Relaxed structures from a DFT study of interstitial H in a stack of monoclinic ZrO2(010) between TiN(001) electrodes with 5.5 more O per nm²

They can include metastable forms and reference structures, such as a clean host or a free molecule. Learned potentials proposed many of the starting structures, and made any amorphous part.

A periodic cell (HN60O124Ti60Zr56), relaxed in r2SCAN:
301
Lattice="10.6607 0 0 3.6445 10.1684 0 0.5174 -0.2549 30.6042" pbc="T T T"
Ti 5.824 7.703 0.007
N 11.23 2.268 0.121
N 11.951 6.403 0.141
Ti 9.866 6.661 0.053
N 6.116 9.851 0.107
N 8.927 0.42 0.196
N 4.834 1.314 0.153
N 7.204 3.041 0.164
N 3.044 3.895 0.196
N 5.401 5.627 0.194
N 7.837 7.243 0.233
N 3.671 8.138 0.197
N 10.219 8.946 0.228
N 9.559 4.701 0.251
Ti 11.313 2.158 2.131
N 0.354 0.087 2.224
Ti 8.966 0.501 2.194
N 6.872 0.923 2.2
Ti 4.789 1.349 2.18
N 2.724 1.766 2.203
N 9.251 2.593 2.205
Ti 7.195 3.023 2.219
N 5.109 3.469 2.175
Ti 3.028 3.836 2.221
N 11.645 4.294 2.175
N 7.489 5.147 2.228
N 3.358 6.024 2.19
Ti 11.965 6.417 2.247
N 9.893 6.824 2.217
N 5.752 7.724 2.199
Ti 3.675 8.191 2.213
N 12.269 8.541 2.199
N 8.138 9.39 2.17
Ti 6.046 9.888 2.17
Ti 9.574 4.673 2.254
Ti 5.411 5.586 2.26
Ti 7.827 7.257 2.273
Ti 10.219 8.982 2.263
N 8.937 0.5 4.349
Ti 6.87 0.922 4.344
N 4.795 1.342 4.32
Ti 2.727 1.751 4.332
N 11.327 2.185 4.321
Ti 9.263 2.597 4.341
N 7.188 3.036 4.329
Ti 5.106 3.456 4.328
N 3.044 3.881 4.328
Ti 11.654 4.276 4.307
N 9.575 4.713 4.349
Ti 7.496 5.143 4.346
N 5.428 5.592 4.34
Ti 3.357 6.014 4.31
N 11.955 6.416 4.334
Ti 9.888 6.832 4.344
Ti 5.739 7.727 4.32
N 3.673 8.137 4.347
N 10.196 8.965 4.348
Ti 8.127 9.403 4.293
N 6.055 9.827 4.324
Ti 0.339 0.094 4.368
N 7.813 7.273 4.359
Ti 12.268 8.558 4.357
N 2.734 1.762 6.441
Ti 7.21 3.028 6.428
N 5.126 3.469 6.448
Ti 9.585 4.678 6.444
Ti 5.414 5.621 6.431
Ti 11.973 6.392 6.429
Ti 7.801 7.306 6.446
Ti 10.162 8.984 6.445
N 8.114 9.395 6.441
N 0.317 0.084 6.496
Ti 8.927 0.54 6.468
N 6.864 0.922 6.486
Ti 4.785 1.309 6.455
Ti 11.327 2.203 6.496
N 9.264 2.603 6.475
Ti 3.035 3.885 6.452
N 11.649 4.296 6.486
N 7.505 5.156 6.461
N 3.358 6.012 6.479
N 9.882 6.828 6.485
N 5.732 7.717 6.491
Ti 3.672 8.116 6.454
N 12.257 8.557 6.494
Ti 6.061 9.823 6.498
N 4.842 1.439 8.416
N 3.105 3.859 8.431
N 5.455 5.574 8.425
N 11.948 6.46 8.427
N 5.916 9.845 8.442
N 11.359 2.167 8.474
N 7.201 3.035 8.518
N 9.556 4.684 8.472
N 7.849 7.261 8.514
N 10.161 8.943 8.48
N 8.895 0.557 8.593
Ti 5.141 3.483 8.605
N 3.644 8.117 8.575
Ti 6.866 0.975 8.71
Ti 7.448 5.173 8.747
Ti 9.935 6.702 8.683
Ti 12.226 8.505 8.703
Ti 0.281 0.158 8.776
Ti 5.671 7.745 8.804
Ti 3.318 5.988 8.929
Ti 2.882 1.613 9.046
Ti 11.752 4.22 9.001
Ti 9.284 2.705 9.082
Ti 8.274 9.147 9.113
O 3.709 0.371 10.279
O 2.082 5.146 10.353
O 5.063 3.42 10.536
O 10.629 3.562 10.486
O 10.14 6.26 10.524
O 6.109 8.123 10.505
O 10.701 0.544 10.63
O 6.76 0.83 10.598
O 2.416 2.49 10.637
O 7.454 5.093 10.556
O 4.299 6.142 10.564
O 11.994 8.596 10.562
O 8.901 8.603 10.78
O 8.516 2.537 10.933
Zr 8.745 0.299 11.525
Zr 3.536 4.461 11.616
Zr 9.124 4.66 11.606
Zr 6.386 2.532 11.893
Zr 11.531 2.175 11.995
Zr 10.596 7.605 12.021
Zr 7.816 9.81 12.031
Zr 5.276 7.175 12.12
O 4.864 1.321 12.817
O 9.114 6.295 12.861
O 10.008 1.142 12.982
O 3.695 6.06 12.954
O 4.187 8.546 13.041
O 12.017 8.928 13.022
O 2.131 0.942 13.096
O 2.265 3.565 13.06
O 5 3.706 13.129
O 7.672 3.729 13.099
O 10.346 3.666 13.111
O 7.442 1.149 13.153
O 6.721 8.588 13.173
O 11.679 6.379 13.311
O 9.379 8.848 13.252
O 6.423 6.163 13.41
Zr 13.344 7.517 14.127
Zr 3.569 2.29 14.19
Zr 8.9 2.372 14.223
Zr 8.033 7.33 14.266
Zr 11.594 4.683 14.594
Zr 5.249 9.594 14.562
H 13.775 9.6 14.648
Zr 6.219 4.564 14.654
Zr 10.729 9.75 14.655
O 3.409 0.559 15.252
O 2.557 5.736 15.367
O 7.919 5.678 15.421
O 8.585 0.79 15.504
O 2.132 3.211 15.677
O 4.769 3.194 15.671
O 7.45 3.219 15.736
O 10.156 3.258 15.675
O 6.603 8.288 15.74
O 9.282 8.309 15.729
O 11.924 8.339 15.663
O 4.025 8.063 15.773
O 5.999 0.672 15.965
O 10.589 5.734 16.017
O 0.875 0.598 16.075
O 5.303 5.632 16.111
Zr 13.442 9.689 16.627
Zr 3.553 4.631 16.763
Zr 8.92 4.602 16.82
Zr 8.003 9.688 16.753
Zr 6.185 2.311 17.227
Zr 11.545 2.325 17.221
Zr 5.361 7.392 17.244
Zr 10.686 7.429 17.222
O 4.452 1.23 17.915
O 9.835 1.244 17.899
O 3.655 6.284 17.983
O 8.993 6.32 17.956
O 12.128 8.782 18.211
O 2.311 3.702 18.256
O 4.985 3.683 18.345
O 7.653 3.694 18.288
O 10.321 3.717 18.334
O 4.129 8.793 18.34
O 6.79 8.782 18.284
O 9.451 8.805 18.34
O 1.808 1.246 18.694
O 7.138 1.226 18.661
O 6.323 6.295 18.711
O 11.633 6.318 18.669
Zr 3.538 2.313 19.383
Zr 8.892 2.288 19.356
Zr 8.022 7.392 19.394
Zr 13.352 7.42 19.358
Zr 6.259 4.585 19.833
Zr 11.587 4.61 19.823
Zr 5.391 9.678 19.821
Zr 10.73 9.676 19.809
O 3.486 0.585 20.529
O 8.816 0.583 20.514
O 2.643 5.683 20.538
O 7.988 5.664 20.546
O 2.148 3.211 20.939
O 4.809 3.196 20.886
O 10.138 3.2 20.864
O 3.961 8.283 20.881
O 6.622 8.284 20.947
O 9.293 8.278 20.883
O 11.953 8.288 20.924
O 7.482 3.199 20.971
O 0.796 0.595 21.276
O 6.155 0.578 21.287
O 5.321 5.66 21.311
O 10.638 5.666 21.297
Zr 3.585 4.596 21.985
Zr 8.917 4.576 22.001
Zr 8.056 9.67 21.986
Zr 13.396 9.679 21.977
Zr 6.201 2.317 22.425
Zr 11.524 2.333 22.413
Zr 5.355 7.389 22.437
Zr 10.677 7.396 22.411
O 4.499 1.208 23.143
O 9.809 1.22 23.179
O 3.633 6.301 23.158
O 8.955 6.309 23.15
O 2.316 3.72 23.491
O 7.667 3.705 23.549
O 10.324 3.711 23.535
O 4.101 8.771 23.524
O 6.776 8.765 23.487
O 9.443 8.773 23.533
O 12.105 8.79 23.463
O 4.993 3.691 23.56
O 1.832 1.229 23.806
O 7.167 1.259 23.881
O 6.277 6.293 23.93
O 11.64 6.309 23.877
Zr 3.532 2.303 24.566
Zr 8.902 2.321 24.628
Zr 7.987 7.357 24.591
Zr 13.318 7.369 24.574
Zr 5.324 9.723 25.002
Zr 10.689 9.708 24.96
Zr 6.282 4.559 25.09
Zr 11.608 4.616 25.064
O 3.343 0.613 25.733
O 7.926 5.718 25.836
O 8.647 0.698 25.882
O 2.624 5.681 25.877
O 3.85 8.298 26.047
O 4.831 3.128 26.085
O 2.19 3.168 26.136
O 10.217 3.277 26.053
O 9.209 8.283 26.086
O 11.897 8.38 26.088
O 6.498 8.341 26.192
O 5.889 0.537 26.335
O 11.251 0.667 26.306
O 7.527 3.239 26.311
O 10.575 5.834 26.407
O 5.204 5.597 26.47
Zr 7.907 9.654 27.187
Zr 13.32 9.669 27.225
Zr 3.605 4.423 27.263
Zr 9.075 4.67 27.259
Zr 6.216 2.12 27.543
Zr 5.128 7.334 27.508
Zr 11.554 2.257 27.617
Zr 10.59 7.636 27.577
O 4.429 1.131 28.375
O 4.208 8.923 28.466
O 10.028 3.313 28.58
O 2.053 3.793 28.629
O 12.257 8.386 28.64
O 2.075 0.823 28.669
O 7.431 0.969 28.694
O 10.206 0.978 28.691
O 5.283 3.508 28.712
O 3.892 5.995 28.665
O 9.144 8.784 28.669
O 7.772 4.834 28.769
O 10.142 6.167 28.819
O 6.57 7.597 28.802
Ti 0.755 -0.109 29.946
Ti 3.364 1.236 30.035
Ti 9.789 2.4 30.244
Ti 7.379 0.767 30.484
Ti 12.289 4.014 30.504
Ti 7.955 4.891 30.524
Ti 12.671 8.306 30.535
Ti 5.517 3.343 30.572
Ti 3.879 5.897 30.558
Ti 8.803 9.012 30.568

A periodic cell (HN60O124Ti60Zr56), relaxed in r2SCAN:
301
Lattice="10.6607 0 0 3.6445 10.1684 0 0.5174 -0.2549 30.6042" pbc="T T T"
Ti 5.833 7.706 0.016
N 11.246 2.257 0.124
N 11.955 6.404 0.146
Ti 9.868 6.657 0.068
N 6.116 9.849 0.116
N 8.933 0.424 0.206
N 4.836 1.316 0.156
N 7.211 3.038 0.169
N 3.051 3.896 0.203
N 5.407 5.626 0.198
N 7.841 7.24 0.237
N 3.676 8.143 0.201
N 10.225 8.947 0.233
N 9.566 4.697 0.256
Ti 11.321 2.155 2.146
N 0.359 0.086 2.234
Ti 8.974 0.501 2.208
N 6.88 0.924 2.207
Ti 4.794 1.35 2.189
N 2.731 1.766 2.203
N 9.258 2.592 2.21
Ti 7.203 3.022 2.224
N 5.115 3.471 2.177
Ti 3.034 3.834 2.232
N 11.652 4.292 2.177
N 7.496 5.144 2.229
N 3.364 6.027 2.19
N 9.899 6.823 2.22
N 5.758 7.723 2.201
Ti 3.683 8.196 2.221
N 12.277 8.541 2.202
N 8.146 9.39 2.169
Ti 6.054 9.888 2.186
Ti 9.578 4.671 2.264
Ti 5.419 5.586 2.266
Ti 11.97 6.418 2.255
Ti 7.833 7.254 2.278
Ti 10.224 8.982 2.269
N 4.803 1.343 4.317
Ti 2.734 1.756 4.336
N 11.335 2.185 4.327
N 7.197 3.036 4.329
Ti 5.113 3.455 4.332
N 3.052 3.881 4.332
Ti 11.662 4.277 4.311
N 5.435 5.592 4.342
Ti 3.366 6.011 4.31
N 11.963 6.415 4.335
Ti 9.893 6.831 4.347
Ti 5.746 7.725 4.324
N 3.681 8.136 4.349
N 10.204 8.965 4.345
Ti 8.134 9.404 4.29
N 6.064 9.826 4.324
Ti 0.346 0.095 4.387
N 8.946 0.501 4.355
Ti 6.883 0.923 4.361
Ti 9.274 2.597 4.354
N 9.583 4.712 4.353
Ti 7.502 5.141 4.351
N 7.82 7.273 4.358
Ti 12.277 8.557 4.366
Ti 4.789 1.31 6.433
Ti 7.222 3.036 6.428
Ti 3.041 3.888 6.444
Ti 9.593 4.68 6.441
Ti 5.419 5.624 6.425
Ti 11.986 6.392 6.421
Ti 7.798 7.305 6.436
Ti 10.162 8.979 6.435
N 0.331 0.081 6.522
Ti 8.941 0.543 6.467
N 6.874 0.925 6.489
N 2.745 1.761 6.459
Ti 11.344 2.205 6.494
N 9.275 2.603 6.508
N 5.133 3.468 6.452
N 11.659 4.3 6.505
N 7.509 5.159 6.47
N 3.368 6.013 6.49
N 9.885 6.831 6.49
N 5.74 7.715 6.496
Ti 3.692 8.107 6.455
N 12.267 8.556 6.501
N 8.124 9.393 6.452
Ti 6.072 9.82 6.478
N 4.845 1.415 8.411
N 3.116 3.851 8.437
N 5.459 5.575 8.434
N 11.951 6.467 8.419
N 5.969 9.828 8.441
N 11.384 2.166 8.478
N 7.21 3.037 8.511
N 9.559 4.694 8.467
N 7.841 7.277 8.518
N 10.164 8.948 8.46
N 8.907 0.549 8.64
Ti 6.867 0.991 8.625
Ti 5.132 3.494 8.57
Ti 9.911 6.735 8.641
N 3.658 8.114 8.586
Ti 12.23 8.491 8.633
Ti 0.308 0.147 8.719
Ti 7.453 5.161 8.72
Ti 5.711 7.751 8.802
Ti 11.758 4.276 8.943
Ti 3.343 6.016 8.915
Ti 2.896 1.62 8.995
Ti 9.323 2.711 9.011
Ti 8.267 9.203 9.048
O 3.699 0.399 10.29
O 2.097 5.179 10.335
O 5.082 3.414 10.534
O 10.669 3.575 10.468
O 10.131 6.248 10.515
O 6.095 8.142 10.547
O 11.954 8.592 10.547
O 10.72 0.549 10.645
O 6.742 0.84 10.587
O 7.471 5.042 10.552
O 4.331 6.148 10.603
O 2.486 2.519 10.682
O 8.923 8.611 10.756
O 8.562 2.503 10.946
Zr 8.68 0.301 11.344
Zr 3.545 4.449 11.551
Zr 9.135 4.636 11.555
Zr 11.584 2.167 11.886
Zr 6.395 2.527 11.852
Zr 10.592 7.591 11.967
Zr 7.857 9.794 11.983
Zr 5.226 7.269 12.142
O 4.898 1.305 12.829
O 3.666 6.119 12.948
O 9.106 6.253 12.855
O 10.082 0.977 13.013
O 12.061 8.876 13.025
O 2.147 0.969 13.146
O 7.493 1.121 13.122
O 10.326 3.525 13.092
O 2.27 3.601 13.059
O 4.978 3.715 13.124
O 7.656 3.718 13.104
H 10.377 0.046 13.165
O 6.747 8.607 13.187
O 4.132 8.688 13.175
O 9.407 8.811 13.239
O 11.64 6.316 13.306
O 6.379 6.188 13.394
Zr 3.583 2.304 14.141
Zr 13.29 7.408 14.102
Zr 8.871 2.359 14.22
Zr 8.052 7.293 14.229
Zr 6.214 4.559 14.621
Zr 11.575 4.619 14.566
Zr 5.422 9.616 14.645
Zr 10.75 9.702 14.618
O 3.473 0.576 15.303
O 8.752 0.643 15.375
O 2.525 5.709 15.364
O 7.895 5.651 15.409
O 2.14 3.194 15.675
O 4.792 3.198 15.666
O 7.48 3.158 15.707
O 10.149 3.244 15.663
O 3.932 8.293 15.686
O 9.28 8.281 15.713
O 11.925 8.319 15.69
O 6.61 8.274 15.766
O 0.791 0.629 15.983
O 6.104 0.633 16.002
O 5.248 5.682 16.047
O 10.582 5.707 16.011
Zr 3.545 4.609 16.754
Zr 8.919 4.594 16.813
Zr 8.059 9.666 16.789
Zr 13.391 9.678 16.773
Zr 6.185 2.308 17.231
Zr 11.54 2.316 17.204
Zr 5.328 7.383 17.238
Zr 10.677 7.398 17.215
O 4.479 1.225 17.924
O 9.823 1.238 17.917
O 3.613 6.312 17.931
O 8.97 6.314 17.941
O 2.299 3.696 18.247
O 12.119 8.78 18.245
O 4.965 3.699 18.33
O 7.633 3.693 18.27
O 10.309 3.702 18.326
O 4.118 8.794 18.334
O 6.787 8.78 18.28
O 9.454 8.791 18.337
O 1.813 1.224 18.652
O 7.137 1.224 18.668
O 6.282 6.307 18.687
O 11.614 6.314 18.679
Zr 3.527 2.312 19.383
Zr 8.868 2.302 19.385
Zr 8.01 7.391 19.399
Zr 13.34 7.397 19.392
Zr 6.238 4.588 19.837
Zr 11.57 4.598 19.83
Zr 5.391 9.678 19.834
Zr 10.717 9.677 19.834
O 3.475 0.585 20.524
O 8.806 0.583 20.521
O 2.643 5.665 20.524
O 7.972 5.659 20.527
O 2.137 3.202 20.932
O 4.801 3.196 20.873
O 10.125 3.203 20.864
O 3.954 8.281 20.875
O 6.614 8.281 20.944
O 9.281 8.279 20.877
O 11.946 8.282 20.929
O 7.469 3.201 20.962
O 0.789 0.598 21.267
O 6.145 0.579 21.291
O 5.312 5.659 21.306
O 10.631 5.664 21.297
Zr 3.58 4.584 22.003
Zr 8.908 4.581 22.016
Zr 8.048 9.667 22.002
Zr 13.392 9.677 21.995
Zr 6.195 2.317 22.443
Zr 11.517 2.33 22.431
Zr 10.67 7.392 22.431
Zr 5.35 7.384 22.455
O 4.489 1.213 23.139
O 3.62 6.302 23.148
O 8.94 6.315 23.144
O 9.804 1.222 23.178
O 2.308 3.714 23.488
O 7.658 3.702 23.541
O 10.314 3.714 23.534
O 4.096 8.77 23.524
O 6.77 8.762 23.484
O 9.435 8.775 23.533
O 12.098 8.787 23.464
O 4.984 3.693 23.554
O 1.824 1.224 23.808
O 7.158 1.257 23.883
O 6.268 6.291 23.932
O 11.63 6.306 23.88
Zr 3.523 2.299 24.586
Zr 8.893 2.324 24.647
Zr 7.976 7.36 24.614
Zr 13.309 7.366 24.593
Zr 5.316 9.72 25.022
Zr 10.68 9.707 24.981
Zr 6.276 4.557 25.11
Zr 11.602 4.617 25.086
O 3.341 0.605 25.733
O 7.925 5.71 25.832
O 8.647 0.69 25.876
O 2.621 5.678 25.875
O 4.831 3.126 26.083
O 2.19 3.165 26.139
O 10.215 3.274 26.056
O 3.847 8.297 26.05
O 9.206 8.281 26.09
O 11.891 8.376 26.09
O 6.496 8.334 26.188
O 5.885 0.535 26.344
O 11.251 0.669 26.312
O 7.525 3.23 26.307
O 10.574 5.834 26.411
O 5.201 5.598 26.471
Zr 7.901 9.648 27.215
Zr 13.319 9.669 27.247
Zr 3.613 4.414 27.289
Zr 9.083 4.669 27.283
Zr 5.123 7.332 27.531
Zr 6.212 2.115 27.565
Zr 11.562 2.251 27.642
Zr 10.589 7.642 27.602
O 4.431 1.133 28.377
O 4.209 8.924 28.467
O 10.031 3.31 28.585
O 2.059 3.788 28.634
O 12.261 8.385 28.643
O 2.083 0.811 28.671
O 7.438 0.964 28.694
O 10.208 0.976 28.698
O 5.274 3.514 28.708
O 3.895 5.993 28.67
O 9.148 8.786 28.672
O 7.768 4.827 28.772
O 10.138 6.16 28.82
O 6.579 7.61 28.799
Ti 0.757 -0.114 29.969
Ti 3.355 1.234 30.057
Ti 9.796 2.397 30.263
Ti 7.387 0.766 30.49
Ti 12.294 4.015 30.532
Ti 7.957 4.888 30.534
Ti 5.515 3.34 30.587
Ti 3.885 5.897 30.581
Ti 12.676 8.304 30.557
Ti 8.807 9.021 30.6

A periodic cell (HN60O124Ti60Zr56), relaxed in r2SCAN:
301
Lattice="10.6607 0 0 3.6445 10.1684 0 0.5174 -0.2549 30.6042" pbc="T T T"
Ti 5.831 7.707 0.018
Ti 8.287 9.276 0
N 11.243 2.257 0.128
N 11.953 6.404 0.149
Ti 9.867 6.658 0.071
N 6.114 9.85 0.118
N 8.931 0.426 0.209
N 4.833 1.317 0.159
N 7.21 3.038 0.173
N 3.048 3.897 0.206
N 5.405 5.626 0.202
N 7.838 7.24 0.24
N 3.674 8.144 0.204
N 10.223 8.947 0.235
N 9.563 4.697 0.26
Ti 11.318 2.155 2.15
N 0.357 0.087 2.238
Ti 8.972 0.501 2.212
N 6.877 0.924 2.211
Ti 4.792 1.35 2.193
N 2.728 1.766 2.208
N 9.257 2.593 2.217
Ti 7.201 3.022 2.229
N 5.113 3.471 2.181
Ti 3.031 3.834 2.237
N 11.65 4.292 2.182
N 7.493 5.144 2.233
N 3.362 6.027 2.195
N 9.897 6.823 2.224
N 5.755 7.722 2.205
Ti 3.681 8.195 2.226
N 12.275 8.541 2.206
N 8.143 9.39 2.172
Ti 6.051 9.889 2.191
Ti 9.576 4.671 2.268
Ti 5.416 5.586 2.269
Ti 11.968 6.418 2.259
Ti 7.83 7.254 2.282
Ti 10.222 8.983 2.273
N 4.801 1.342 4.323
Ti 2.73 1.758 4.34
N 11.332 2.185 4.335
N 7.195 3.035 4.335
Ti 5.111 3.453 4.338
N 3.049 3.881 4.339
Ti 11.658 4.276 4.317
N 5.432 5.59 4.343
Ti 3.361 6.009 4.316
N 11.96 6.415 4.342
Ti 5.743 7.725 4.333
Ti 8.132 9.406 4.294
N 6.061 9.827 4.327
Ti 0.343 0.095 4.389
N 8.944 0.5 4.361
Ti 6.882 0.923 4.364
Ti 9.271 2.597 4.361
N 9.58 4.712 4.361
Ti 7.5 5.14 4.355
Ti 9.892 6.83 4.353
N 7.818 7.273 4.36
N 3.678 8.136 4.353
Ti 12.275 8.558 4.368
N 10.202 8.965 4.351
Ti 4.789 1.304 6.442
Ti 7.219 3.03 6.436
Ti 5.417 5.618 6.427
Ti 11.982 6.394 6.431
Ti 7.801 7.309 6.438
Ti 10.167 8.985 6.442
N 0.329 0.08 6.527
Ti 8.941 0.539 6.476
N 6.873 0.923 6.497
N 2.742 1.761 6.462
Ti 11.339 2.2 6.509
N 9.273 2.603 6.519
N 5.13 3.463 6.458
Ti 3.035 3.883 6.452
N 11.654 4.297 6.515
Ti 9.589 4.679 6.452
N 7.506 5.158 6.473
N 3.364 6.011 6.499
N 9.883 6.833 6.495
N 5.736 7.717 6.498
Ti 3.681 8.111 6.457
N 12.264 8.557 6.509
N 8.123 9.394 6.455
Ti 6.067 9.828 6.476
N 4.841 1.398 8.42
N 3.11 3.852 8.449
N 5.46 5.571 8.424
N 11.946 6.469 8.425
N 5.973 9.828 8.441
N 11.383 2.152 8.497
N 7.202 3.041 8.517
N 9.547 4.699 8.482
N 7.84 7.284 8.515
N 10.163 8.956 8.475
N 8.914 0.552 8.64
Ti 5.141 3.474 8.568
Ti 9.904 6.748 8.636
N 3.655 8.108 8.595
Ti 0.303 0.138 8.742
Ti 6.869 0.965 8.659
Ti 7.439 5.176 8.727
Ti 12.234 8.493 8.673
Ti 5.711 7.766 8.752
Ti 3.342 6.001 8.902
Ti 2.878 1.629 9.017
Ti 9.294 2.715 9.008
Ti 11.753 4.272 8.966
Ti 8.25 9.224 9.057
O 3.674 0.4 10.306
O 2.08 5.197 10.347
O 5.074 3.37 10.531
O 10.657 3.566 10.481
O 10.123 6.266 10.514
O 6.072 8.12 10.522
O 6.754 0.838 10.605
O 7.43 5.098 10.568
O 4.361 6.043 10.59
O 11.971 8.604 10.571
O 10.746 0.457 10.69
O 2.461 2.53 10.69
O 8.903 8.627 10.769
O 8.533 2.538 10.93
Zr 8.71 0.327 11.44
Zr 3.512 4.376 11.521
Zr 9.119 4.661 11.545
Zr 6.396 2.524 11.859
Zr 11.523 2.193 11.953
Zr 10.566 7.621 11.959
Zr 7.83 9.802 12.006
Zr 5.319 7.105 12.063
H 4.004 9.412 12.277
O 4.88 1.315 12.833
O 9.09 6.286 12.844
O 3.678 6.146 12.932
O 4.16 8.713 12.945
O 10.03 1.107 12.963
O 12.053 8.883 13.037
O 2.158 0.955 13.122
O 7.459 1.123 13.148
O 2.258 3.585 13.072
O 10.332 3.643 13.099
O 4.973 3.727 13.123
O 7.664 3.711 13.106
O 6.728 8.572 13.183
O 11.621 6.334 13.308
O 9.393 8.834 13.254
O 6.426 6.141 13.396
Zr 3.591 2.317 14.147
Zr 13.258 7.396 14.059
Zr 8.923 2.342 14.175
Zr 8.054 7.302 14.244
Zr 6.235 4.53 14.637
Zr 11.562 4.635 14.582
Zr 5.418 9.666 14.619
Zr 10.751 9.714 14.635
O 3.454 0.585 15.3
O 2.525 5.727 15.348
O 8.741 0.653 15.391
O 7.893 5.663 15.431
O 3.939 8.325 15.54
O 2.14 3.209 15.681
O 4.788 3.196 15.667
O 7.472 3.169 15.735
O 10.152 3.245 15.664
O 9.278 8.287 15.726
O 11.927 8.318 15.695
O 6.601 8.302 15.761
O 0.797 0.638 15.985
O 6.086 0.641 16.006
O 5.246 5.684 16.033
O 10.576 5.715 16.02
Zr 3.542 4.618 16.747
Zr 13.396 9.682 16.747
Zr 8.913 4.587 16.816
Zr 8.053 9.673 16.794
Zr 6.189 2.313 17.237
Zr 11.537 2.327 17.208
Zr 5.343 7.378 17.221
Zr 10.675 7.406 17.221
O 4.471 1.231 17.925
O 9.821 1.235 17.913
O 3.605 6.331 17.9
O 8.971 6.314 17.951
O 2.299 3.706 18.246
O 12.124 8.79 18.242
O 4.963 3.71 18.326
O 7.635 3.697 18.287
O 10.309 3.703 18.329
O 4.129 8.794 18.289
O 6.791 8.781 18.281
O 9.452 8.799 18.34
O 1.81 1.231 18.652
O 7.136 1.228 18.672
O 6.278 6.312 18.675
O 11.615 6.32 18.68
Zr 3.525 2.32 19.382
Zr 8.871 2.3 19.386
Zr 8.012 7.394 19.401
Zr 13.341 7.404 19.379
Zr 6.239 4.589 19.838
Zr 11.57 4.604 19.831
Zr 5.391 9.681 19.823
Zr 10.719 9.679 19.836
O 3.472 0.588 20.521
O 8.805 0.586 20.524
O 2.649 5.669 20.513
O 7.965 5.665 20.531
O 2.137 3.208 20.931
O 4.802 3.2 20.87
O 10.125 3.207 20.865
O 3.956 8.29 20.853
O 6.612 8.286 20.942
O 9.282 8.282 20.878
O 11.949 8.284 20.927
O 7.469 3.204 20.965
O 0.79 0.6 21.262
O 6.144 0.582 21.291
O 5.311 5.664 21.303
O 10.631 5.668 21.296
Zr 3.58 4.589 22.001
Zr 8.907 4.584 22.017
Zr 8.046 9.671 22
Zr 13.395 9.679 21.992
Zr 6.195 2.319 22.443
Zr 11.516 2.332 22.43
Zr 10.671 7.397 22.431
Zr 5.352 7.387 22.452
O 4.486 1.217 23.136
O 3.617 6.308 23.141
O 8.94 6.318 23.144
O 9.803 1.223 23.176
O 2.308 3.717 23.487
O 7.658 3.705 23.543
O 10.313 3.715 23.533
O 4.098 8.772 23.517
O 6.771 8.765 23.483
O 9.435 8.779 23.533
O 12.099 8.79 23.463
O 4.983 3.697 23.552
O 1.823 1.227 23.807
O 7.156 1.26 23.884
O 6.266 6.294 23.93
O 11.628 6.309 23.88
Zr 3.521 2.303 24.586
Zr 8.893 2.325 24.647
Zr 7.976 7.363 24.614
Zr 13.308 7.368 24.593
Zr 5.316 9.723 25.022
Zr 10.681 9.708 24.982
Zr 6.276 4.559 25.11
Zr 11.601 4.62 25.086
O 3.342 0.607 25.731
O 7.924 5.713 25.832
O 8.647 0.692 25.876
O 2.621 5.681 25.872
O 3.848 8.299 26.047
O 4.83 3.128 26.083
O 2.189 3.168 26.139
O 10.213 3.276 26.056
O 9.207 8.284 26.089
O 11.892 8.377 26.091
O 6.497 8.336 26.188
O 5.886 0.537 26.344
O 11.252 0.671 26.312
O 7.523 3.233 26.308
O 10.574 5.835 26.414
O 5.201 5.6 26.472
Zr 7.902 9.651 27.215
Zr 13.319 9.669 27.247
Zr 3.612 4.416 27.291
Zr 9.081 4.67 27.284
Zr 5.123 7.334 27.531
Zr 6.211 2.117 27.567
Zr 11.562 2.253 27.643
Zr 10.589 7.644 27.605
O 4.43 1.134 28.378
O 4.209 8.925 28.467
O 10.03 3.311 28.586
O 2.059 3.789 28.636
O 12.26 8.388 28.645
O 2.082 0.813 28.674
O 7.436 0.967 28.697
O 10.207 0.976 28.699
O 5.27 3.516 28.71
O 3.895 5.995 28.671
O 9.146 8.787 28.673
O 7.768 4.826 28.776
O 10.138 6.162 28.823
O 6.576 7.608 28.802
Ti 0.755 -0.113 29.971
Ti 3.353 1.234 30.059
Ti 9.794 2.397 30.264
Ti 7.386 0.767 30.494
Ti 12.292 4.016 30.535
Ti 7.955 4.888 30.538
Ti 5.511 3.341 30.59
Ti 3.882 5.899 30.583
Ti 12.674 8.305 30.563
